Relaxed structures: TaMoFe4

Films of TaMoFe4 with (10-10) faces were cut to different thicknesses. Each has the bulk's composition, and bare surfaces. The in-plane lattice was held at the bulk's, and all atoms relaxed.

The (10-10) surface of TaMoFe4 (P-3m1), 4.0 Å film, spin-polarized, relaxed in PBEsol:
12
Lattice="4.6597 0 0 0 7.6863 0 0 0 15.7595" pbc="T T F"
Fe 2.33 1.893 6.501
Ta 0 0.455 6.635
Mo 0 3.316 6.815
Fe 1.159 5.772 7.1
Fe 3.501 5.772 7.1
Fe 2.33 0 7.88
Fe 2.33 3.843 7.88
Fe 1.159 1.914 8.659
Fe 3.501 1.914 8.659
Mo 0 4.37 8.944
Ta 0 7.231 9.124
Fe 2.33 5.793 9.258

The (10-10) surface of TaMoFe4 (P-3m1), 8.1 Å film, spin-polarized, relaxed in PBEsol:
24
Lattice="4.6597 0 0 0 7.6863 0 0 0 19.7949" pbc="T T F"
Fe 2.33 1.953 6.46
Ta 0 0.514 6.636
Mo 0 3.364 6.876
Fe 1.108 5.764 7.189
Fe 3.552 5.764 7.189
Fe 2.33 7.679 7.746
Fe 2.33 3.897 7.834
Fe 1.16 1.918 8.543
Fe 3.5 1.918 8.543
Fe 2.33 5.798 9.226
Mo 0 4.28 9.318
Ta 0 7.134 9.251
Ta 2.33 0.552 10.544
Mo 2.33 3.407 10.477
Fe 0 1.888 10.569
Fe 1.17 5.768 11.252
Fe 3.489 5.768 11.252
Fe 0 0.007 12.049
Fe 0 3.79 11.961
Fe 1.222 1.923 12.606
Fe 3.438 1.923 12.606
Mo 2.33 4.322 12.919
Ta 2.33 7.172 13.159
Fe 0 5.733 13.334

The (10-10) surface of TaMoFe4 (P-3m1), 12.1 Å film, spin-polarized, relaxed in PBEsol (doubtful):
36
Lattice="4.6597 0 0 0 7.6863 0 0 0 23.8303" pbc="T T F"
Fe 2.33 1.946 6.43
Ta 0 0.524 6.631
Mo 0 3.371 6.874
Fe 1.114 5.76 7.159
Fe 3.546 5.76 7.159
Fe 2.33 7.681 7.739
Fe 2.33 3.882 7.848
Fe 1.169 1.922 8.538
Fe 3.49 1.922 8.538
Fe 2.33 5.772 9.192
Ta 0 7.123 9.241
Mo 0 4.287 9.314
Fe 0 1.919 10.523
Ta 2.33 0.56 10.562
Mo 2.33 3.393 10.591
Fe 1.2 5.763 11.222
Fe 3.459 5.763 11.222
Fe 0 0 11.915
Fe 0 3.843 11.915
Fe 1.2 1.923 12.608
Fe 3.459 1.923 12.608
Mo 2.33 4.293 13.239
Fe 0 5.767 13.308
Ta 2.33 7.126 13.268
Mo 0 3.399 14.516
Ta 0 0.563 14.59
Fe 2.33 1.914 14.638
Fe 1.169 5.764 15.293
Fe 3.49 5.764 15.293
Fe 2.33 3.804 15.982
Fe 2.33 0.005 16.091
Fe 1.114 1.926 16.671
Fe 3.546 1.926 16.671
Mo 0 4.316 16.956
Ta 0 7.162 17.199
Fe 2.33 5.74 17.4
